Relaxed structures: P42/nmc ZrO2(001) on Pbca HfO2(001)

4 cells of ZrO2(001) on 1 of HfO2(001), with [110] along [100]; the film is strained by −0.9% and −2.0% in the plane and +0.8% along its normal. The learned potential PET-MAD placed the film on the substrate, for up to three pairs of terminations. DFT then relaxed up to 6 Å on each side of the interface, with the rest of the substrate held and the rest of the film rigid, and the same atoms of each slab alone.

The interface (28 Hf, 112 O and 28 Zr atoms), relaxed in r2SCAN+rVV10:
168
Lattice="5.037 0 0 0 9.9676 0 0 0 50.4" pbc="T T F"
O 2.62 4.955 7.099
O 4.933 9.943 7.101
O 0.306 2.807 7.362
O 2.214 7.791 7.362
Hf 3.788 3.776 8.125
Hf 3.769 8.76 8.128
Hf 0.967 1.214 8.301
Hf 1.555 6.196 8.3
O 2.897 2.089 8.709
O 4.663 7.073 8.707
O 0.092 4.8 9.425
O 2.43 9.782 9.427
O 2.598 4.78 9.604
O 4.961 9.766 9.604
O 0.425 2.192 10.063
O 2.095 7.175 10.062
Hf 3.688 1.139 10.577
Hf 3.872 6.123 10.575
Hf 1.298 3.841 10.96
Hf 1.223 8.825 10.96
O 3.108 2.874 11.455
O 4.449 7.86 11.455
O 2.475 0.21 12.005
O 0.046 5.194 12.005
O 4.986 0.265 12.175
O 2.572 5.249 12.175
O 0.662 2.902 12.755
O 1.856 7.885 12.755
Hf 3.807 3.836 13.217
Hf 3.749 8.819 13.217
Hf 1.288 1.148 13.583
Hf 1.23 6.132 13.583
O 3.181 2.082 14.045
O 4.375 7.066 14.045
O 2.506 4.749 14.643
O 0.012 9.733 14.643
O 5.025 4.749 14.765
O 2.531 9.733 14.765
O 0.662 2.082 15.362
O 1.856 7.066 15.362
Hf 3.807 1.148 15.824
Hf 3.749 6.132 15.824
Hf 1.288 3.836 16.19
Hf 1.23 8.819 16.19
O 3.181 2.902 16.652
O 4.375 7.885 16.652
O 2.506 0.234 17.25
O 0.012 5.218 17.25
O 5.025 0.234 17.372
O 2.531 5.218 17.372
O 0.662 2.902 17.969
O 1.856 7.885 17.969
Hf 3.807 3.836 18.431
Hf 3.749 8.819 18.431
Hf 1.288 1.148 18.797
Hf 1.23 6.132 18.797
O 3.181 2.082 19.259
O 4.375 7.066 19.259
O 2.507 4.753 19.859
O 0.016 9.729 19.856
O 5.024 4.749 19.983
O 2.533 9.735 19.988
O 0.663 2.083 20.567
O 1.849 7.066 20.593
Hf 3.811 1.155 21.046
Hf 3.745 6.133 21.043
Hf 1.289 3.826 21.412
Hf 1.228 8.826 21.413
O 3.181 2.898 21.871
O 4.357 7.896 21.859
O 2.523 0.229 22.483
O 0.017 5.233 22.465
O 5.035 0.247 22.584
O 2.525 5.204 22.613
O 0.65 2.877 23.162
O 1.78 7.919 23.239
Hf 3.811 3.847 23.67
Hf 3.764 8.819 23.651
Hf 1.304 1.143 24.022
Hf 1.196 6.135 24.004
O 4.122 6.998 24.408
O 3.158 2.144 24.524
O 0.058 4.644 25.132
O 0.075 9.659 25.07
O 2.582 4.887 25.174
O 2.6 9.773 25.233
O 0.677 2.076 25.774
O 1.092 6.978 25.887
Zr 3.881 1.139 26.316
Zr 3.924 6.139 26.305
Zr 1.353 3.826 26.633
Zr 1.375 8.797 26.661
O 3.151 2.804 27.219
O 3.331 7.861 27.166
O 0.115 0.216 27.697
O 0.11 5.2 27.688
O 2.644 5.165 27.94
O 2.644 0.173 27.952
O 0.599 2.832 28.348
O 0.678 7.831 28.397
Zr 3.893 3.816 29.003
Zr 3.921 8.803 29.009
Zr 1.356 1.181 29.279
Zr 1.367 6.15 29.291
O 2.916 2.378 30.077
O 2.954 7.34 30.063
O 0.124 4.833 30.277
O 0.137 9.825 30.285
O 2.655 4.918 30.668
O 2.664 9.898 30.664
O 0.386 2.262 30.863
O 0.408 7.232 30.877
Zr 3.936 1.216 31.793
Zr 1.417 3.708 31.793
Zr 3.936 6.2 31.793
Zr 1.417 8.692 31.793
O 2.68 2.466 32.849
O 0.162 4.958 32.849
O 2.68 7.45 32.849
O 0.162 9.942 32.849
O 0.162 2.465 33.361
O 2.68 4.957 33.361
O 0.162 7.449 33.361
O 2.68 9.941 33.361
Zr 1.418 1.217 34.416
Zr 3.936 3.709 34.416
Zr 1.418 6.201 34.416
Zr 3.936 8.693 34.416
O 2.678 2.463 35.471
O 0.16 4.955 35.471
O 2.678 7.447 35.471
O 0.16 9.939 35.471
O 0.159 2.462 35.982
O 2.678 4.954 35.982
O 0.159 7.446 35.982
O 2.678 9.938 35.982
Zr 3.936 1.216 37.037
Zr 1.417 3.708 37.037
Zr 3.936 6.2 37.037
Zr 1.417 8.692 37.037
O 2.684 2.47 38.063
O 0.166 4.962 38.063
O 2.684 7.454 38.063
O 0.166 9.946 38.063
O 0.165 2.469 38.651
O 2.683 4.961 38.651
O 0.165 7.453 38.651
O 2.683 9.944 38.651
Zr 1.413 1.215 39.674
Zr 3.932 3.707 39.674
Zr 1.413 6.199 39.674
Zr 3.932 8.69 39.674
O 2.685 2.451 40.665
O 0.167 4.943 40.665
O 2.685 7.435 40.665
O 0.167 9.927 40.665
O 0.169 2.45 41.373
O 2.687 4.941 41.373
O 0.169 7.433 41.373
O 2.687 9.925 41.373
Zr 3.945 1.205 42.336
Zr 1.426 3.697 42.336
Zr 3.945 6.189 42.336
Zr 1.426 8.681 42.336
O 2.687 2.453 43.305
O 0.168 4.945 43.305
O 2.687 7.437 43.305
O 0.168 9.929 43.305

The strained slab of P42/nmc ZrO2(001) alone (56 O and 28 Zr atoms), relaxed in r2SCAN+rVV10:
84
Lattice="5.037 0 0 0 9.9676 0 0 0 32" pbc="T T F"
O 0.156 2.47 7.117
O 2.675 4.962 7.117
O 0.156 7.454 7.117
O 2.675 9.946 7.117
Zr 3.934 1.223 8.079
Zr 1.416 3.715 8.079
Zr 3.934 6.207 8.079
Zr 1.416 8.699 8.079
O 2.677 2.471 9.041
O 0.159 4.963 9.041
O 2.677 7.455 9.041
O 0.159 9.947 9.041
O 0.159 2.471 9.748
O 2.677 4.963 9.748
O 0.159 7.455 9.748
O 2.677 9.947 9.748
Zr 1.413 1.22 10.744
Zr 3.932 3.712 10.744
Zr 1.413 6.204 10.744
Zr 3.932 8.696 10.744
O 2.673 2.466 11.766
O 0.154 4.958 11.766
O 2.673 7.45 11.766
O 0.154 9.942 11.766
O 0.154 2.466 12.347
O 2.673 4.958 12.347
O 0.154 7.45 12.347
O 2.673 9.942 12.347
Zr 3.93 1.221 13.379
Zr 1.412 3.712 13.379
Zr 3.93 6.204 13.379
Zr 1.412 8.696 13.379
O 2.675 2.47 14.434
O 0.156 4.962 14.434
O 2.675 7.454 14.434
O 0.156 9.946 14.434
O 0.156 2.469 14.946
O 2.675 4.961 14.946
O 0.156 7.453 14.946
O 2.675 9.945 14.946
Zr 1.412 1.221 16.001
Zr 3.931 3.713 16.001
Zr 1.412 6.205 16.001
Zr 3.931 8.697 16.001
O 2.673 2.467 17.056
O 0.154 4.959 17.056
O 2.673 7.451 17.056
O 0.154 9.943 17.056
O 0.154 2.466 17.567
O 2.672 4.958 17.567
O 0.154 7.45 17.567
O 2.672 9.942 17.567
Zr 3.93 1.221 18.622
Zr 1.412 3.712 18.622
Zr 3.93 6.204 18.622
Zr 1.412 8.696 18.622
O 2.679 2.475 19.648
O 0.16 4.966 19.648
O 2.679 7.458 19.648
O 0.16 9.95 19.648
O 0.16 2.473 20.236
O 2.678 4.965 20.236
O 0.16 7.457 20.236
O 2.678 9.949 20.236
Zr 1.408 1.219 21.259
Zr 3.926 3.711 21.259
Zr 1.408 6.203 21.259
Zr 3.926 8.694 21.259
O 2.68 2.455 22.25
O 0.161 4.947 22.25
O 2.68 7.439 22.25
O 0.161 9.931 22.25
O 0.163 2.454 22.958
O 2.682 4.946 22.958
O 0.163 7.437 22.958
O 2.682 9.929 22.958
Zr 3.939 1.209 23.921
Zr 1.421 3.701 23.921
Zr 3.939 6.193 23.921
Zr 1.421 8.685 23.921
O 2.682 2.457 24.89
O 0.163 4.949 24.89
O 2.682 7.441 24.89
O 0.163 9.933 24.89
